Relaxed structures: amorphous SiO2/HfO2 with an oxide layer of 75% Ga and 25% Sr

Each slab has the added oxide between SiO2 below and HfO2 above. Learned potentials melted, quenched and relaxed it. DFT then relaxed only its middle, for up to 12 steps.

A slab (Ga6Hf24O107Si24Sr2), relaxed in r2SCAN:
163
Lattice="10.5 0 0 0 10.5 0 0 0 29" pbc="T T F"
O 4.651 5.591 5.425
O 7.371 4.934 5.453
O 6.246 7.569 5.64
O 1.428 1.684 5.7
O 9.384 2.866 5.695
O 2.756 3.813 5.661
Si 6.162 5.963 5.942
O 9.777 0.232 5.965
O 4.251 1.66 6.127
Si 3.29 5.213 6.244
Si 10.389 1.69 6.269
Si 2.782 2.344 6.349
O 6.855 2.518 6.305
Si 8.045 3.649 6.281
O 2.093 6.323 6.256
O 6.211 10.37 6.266
O 8.3 8.687 6.413
O 0.492 8.458 6.603
Si 6.706 8.83 6.586
Si 5.757 1.38 6.74
Si 9.676 9.382 6.848
Si 1.117 7.121 7.294
O 6.214 5.723 7.547
O 8.59 4.231 7.721
O 3.717 4.89 7.774
O 10.267 6.33 7.78
O 10.495 1.789 7.9
O 2.528 2.356 7.968
O 6.161 8.542 8.082
O 5.701 1.542 8.353
O 9.468 9.701 8.419
Si 9.78 4.975 8.547
O 0.676 4.146 8.585
Si 5.046 5.304 8.579
O 2.06 7.514 8.566
Si 1.121 2.605 8.742
O 7.596 6.884 9.403
Si 6.222 7.703 9.433
O 5.237 3.946 9.469
O 4.992 6.604 9.59
Si 5.468 2.348 9.71
O 3.516 9.422 9.822
Si 2.241 8.365 9.94
O 1.003 9.42 9.971
Si 9.915 9.524 9.968
O 9.476 5.399 10.084
O 1.381 2.303 10.277
O 4.355 1.413 10.468
O 6.784 2.314 10.625
Si 8.633 6.683 10.621
O 9.422 8.135 10.726
O 6.27 8.641 10.731
O 9.526 0.337 10.846
Si 3.733 0.013 11.004
O 2.326 7.547 11.301
O 2.353 0.394 11.766
Si 1.834 1.943 11.784
O 7.878 6.324 11.981
O 6.986 0.224 12.213
Si 6.895 1.85 12.169
Si 6.134 9.392 12.161
O 4.565 9.788 12.208
Si 9.6 1.046 12.326
O 2.968 2.871 12.422
O 8.44 2.164 12.545
O 0.451 1.922 12.614
Sr 4.264 6.665 12.56
O 5.627 2.354 12.999
Sr 1.027 8.495 13.233
O 6.522 8.394 13.356
O 9.686 10.31 13.39
Si 4.235 3.13 13.5
O 4.508 4.669 13.569
Ga 7.909 6.98 13.655
O 9.723 6.967 14.104
O 3.048 7.642 14.414
O 2.501 10.154 14.809
O 3.786 2.415 14.887
O 7.098 6.798 15.244
O 8.678 1.85 15.303
Hf 9.483 0.096 15.375
Si 3.31 8.867 15.367
Ga 2.522 1.365 15.525
Ga 9.833 5.848 15.506
Ga 6.481 8.447 15.599
O 4.849 9.385 15.615
Ga 9.928 3.065 15.681
O 0.679 4.496 15.661
O 8.521 4.545 15.728
O 0.727 1.513 15.862
O 0.302 9.142 15.995
O 7.909 9.568 16.02
O 2.909 8.64 17.041
O 2.911 0.67 17.38
O 6.154 3.283 17.432
O 10.012 6.15 17.365
O 2.805 3.336 17.467
O 2.828 5.839 17.547
O 6.118 8.42 17.508
O 9.8 3.363 17.6
Hf 7.822 4.441 17.622
O 6.187 5.747 17.604
Hf 1.135 9.913 17.551
O 9.654 0.319 17.668
O 6.285 0.485 17.674
Hf 1.136 4.529 17.755
Hf 4.621 9.798 17.848
Hf 4.501 4.494 17.891
Ga 7.889 9.946 17.929
O 0.971 8.347 18.84
O 8.21 8.357 18.882
Hf 6.266 1.948 19.047
Hf 6.291 7.133 19.008
Hf 2.754 7.185 18.991
Hf 9.761 1.898 19.054
Hf 2.76 1.975 19.053
Hf 9.781 7.138 19.064
O 7.987 3.054 19.187
O 1.046 3.095 19.277
O 4.406 8.347 19.262
O 1.089 0.574 19.411
O 4.505 3.115 19.359
O 8.075 5.819 19.392
O 4.454 0.567 19.493
O 1.033 5.825 19.482
O 4.501 5.818 19.5
O 7.998 0.573 19.551
O 9.775 1.709 21.149
O 2.772 1.708 21.157
O 6.266 1.706 21.151
O 2.772 6.956 21.153
O 6.269 6.957 21.153
O 9.773 6.96 21.151
O 2.77 4.434 21.347
O 6.267 4.436 21.342
O 9.769 4.438 21.343
O 2.772 9.683 21.345
O 6.268 9.685 21.349
O 9.772 9.689 21.345
Hf 1.023 0.305 21.637
Hf 4.519 0.304 21.642
Hf 8.02 0.303 21.636
Hf 1.019 5.554 21.636
Hf 4.518 5.555 21.638
Hf 8.018 5.554 21.636
Hf 2.769 2.97 22.738
Hf 6.268 2.969 22.732
Hf 9.769 2.968 22.731
Hf 2.77 8.219 22.736
Hf 6.269 8.218 22.737
Hf 9.771 8.221 22.733
O 1.02 1.68 23.108
O 4.521 1.681 23.111
O 8.021 1.679 23.102
O 1.02 6.931 23.105
O 4.519 6.929 23.108
O 8.021 6.93 23.105
O 1.017 4.121 23.162
O 4.519 4.122 23.164
O 8.017 4.119 23.158
O 1.02 9.373 23.162
O 4.518 9.371 23.169
O 8.02 9.37 23.162

A slab (Ga6Hf24O107Si24Sr2), relaxed in r2SCAN:
163
Lattice="10.5 0 0 0 10.5 0 0 0 29" pbc="T T F"
O 0.847 8.879 5.274
O 0.932 1.259 5.489
O 0.265 6.257 5.601
O 2.784 7.264 5.616
Si 1.23 7.497 6.044
Si 0.783 10.255 6.125
O 1.045 3.868 6.194
O 5.348 8.243 6.226
O 8.918 4.305 6.263
O 4.71 5.647 6.354
Si 10.377 4.962 6.508
Si 4.135 7.156 6.473
Si 1.398 2.364 6.618
O 9.794 10.191 6.721
O 8.168 1.87 6.844
O 2.973 2.084 6.92
O 4.761 0.127 7.01
O 6.418 3.913 7.041
O 2.071 10.156 7.143
Si 7.937 3.423 7.218
O 7.31 9.97 7.226
Si 5.804 9.42 7.294
Si 8.584 0.428 7.468
Si 3.33 0.616 7.55
Si 5.347 4.935 7.669
O 1.03 7.616 7.673
O 0.608 2.029 7.999
O 3.703 7.353 8.032
O 10.328 5.417 8.07
O 4.253 4.157 8.579
O 5.888 6.121 8.692
O 8.192 3.64 8.791
Si 0.256 6.779 8.838
O 5.713 8.797 8.798
O 9.165 0.664 8.99
Si 4.938 7.411 9.088
O 3.46 0.611 9.157
O 9.544 7.784 9.283
Si 10.475 1.517 9.392
O 2.547 2.863 10.104
Si 3.896 3.77 10.122
O 0.946 6.228 10.176
O 1.069 0.694 10.261
Si 8.463 3.244 10.312
Si 2.619 1.257 10.391
O 9.996 2.696 10.415
O 5.058 2.757 10.649
O 7.551 1.966 10.691
O 7.515 7.052 10.732
O 4.826 7.381 10.716
Si 8.832 7.983 10.726
O 8.217 9.456 11.032
O 3.7 5.011 11.13
O 8.098 4.378 11.366
Si 6.185 2.039 11.547
Si 6.182 7.109 11.636
O 5.943 0.458 11.84
Si 0.51 6.27 11.765
O 9.95 7.536 11.84
O 3.151 0.957 11.867
Si 7.12 9.864 12.194
O 6.153 5.705 12.398
O 1.965 6.569 12.439
O 10.458 4.955 12.466
O 6.24 8.491 12.543
Si 3.101 5.338 12.656
O 6.453 3.024 12.83
Si 7.196 4.512 12.751
Sr 10.126 1.29 13.237
O 2.582 3.897 13.157
O 8.025 0.008 13.33
Sr 3.455 8.694 13.266
Ga 2.934 2.111 13.376
O 4.026 6.237 13.632
O 8.083 4.931 13.991
O 1.689 1.049 14.21
Ga 9.861 4.808 14.225
O 4.084 1.889 14.758
O 10.134 3.084 15.085
O 8.254 8.285 15.091
Ga 7.93 10.063 15.174
O 5.699 4.293 15.273
O 0.388 5.613 15.426
Ga 4.647 5.75 15.373
O 3.336 9.597 15.396
O 6.221 0.161 15.552
O 9.409 0.614 15.57
Ga 2.733 0.922 15.861
Hf 5.709 2.443 15.879
O 7.68 2.506 15.925
O 3.137 4.904 15.94
O 5.409 7.411 15.861
Si 9.213 2.142 16.115
Hf 1.465 4.293 16.429
Hf 7.471 7.316 16.592
Hf 4.938 9.447 16.567
O 1.684 2.187 16.87
O 4.134 0.784 17.27
O 6.935 8.982 17.496
O 9.619 2.345 17.683
O 7.16 5.627 17.706
O 9.216 7.029 17.685
O 5.425 2.887 17.797
O 1.527 9.044 18.04
O 1.421 5.477 18.059
O 4.49 5.743 18.357
Hf 0.639 7.325 18.354
O 4.618 8.81 18.52
Ga 5.926 4.524 18.563
Hf 0.905 2.051 18.94
O 2.505 3.345 19.143
Hf 4.096 1.987 19.196
O 7.466 0.585 19.293
O 2.408 0.749 19.438
Hf 6.516 9.385 19.437
Hf 3.049 5.322 19.491
Hf 8.346 6.056 19.452
Hf 2.916 9.263 19.456
Hf 8.522 2.232 19.553
O 7.551 4.047 19.583
O 2.351 7.285 19.722
O 10.157 0.805 19.877
O 10.26 3.535 19.896
O 7.072 7.465 19.887
O 4.955 0.278 19.991
O 4.801 3.827 20.013
O 10.083 7.128 19.991
O 3.616 2.122 21.568
O 8.863 2.12 21.564
O 3.611 5.614 21.57
O 8.861 5.614 21.572
O 3.615 9.113 21.571
O 8.863 9.111 21.57
O 0.889 2.117 21.765
O 6.14 2.115 21.76
O 0.886 5.616 21.773
O 6.138 5.614 21.767
O 0.889 9.113 21.768
O 6.139 9.114 21.765
Hf 5.027 0.365 22.054
Hf 10.277 0.365 22.051
Hf 5.023 3.864 22.053
Hf 10.274 3.865 22.057
Hf 5.024 7.363 22.054
Hf 10.274 7.365 22.06
Hf 7.611 2.116 23.148
Hf 2.361 2.116 23.152
Hf 2.36 5.614 23.157
Hf 7.609 5.613 23.155
Hf 2.36 9.113 23.155
Hf 7.609 9.113 23.153
O 3.654 0.367 23.523
O 8.903 0.367 23.518
O 3.652 3.864 23.526
O 8.903 3.864 23.529
O 3.651 7.364 23.525
O 8.901 7.365 23.53
O 1.214 0.366 23.578
O 6.464 0.367 23.578
O 1.211 3.863 23.584
O 6.461 3.863 23.578
O 1.211 7.367 23.588
O 6.461 7.365 23.581
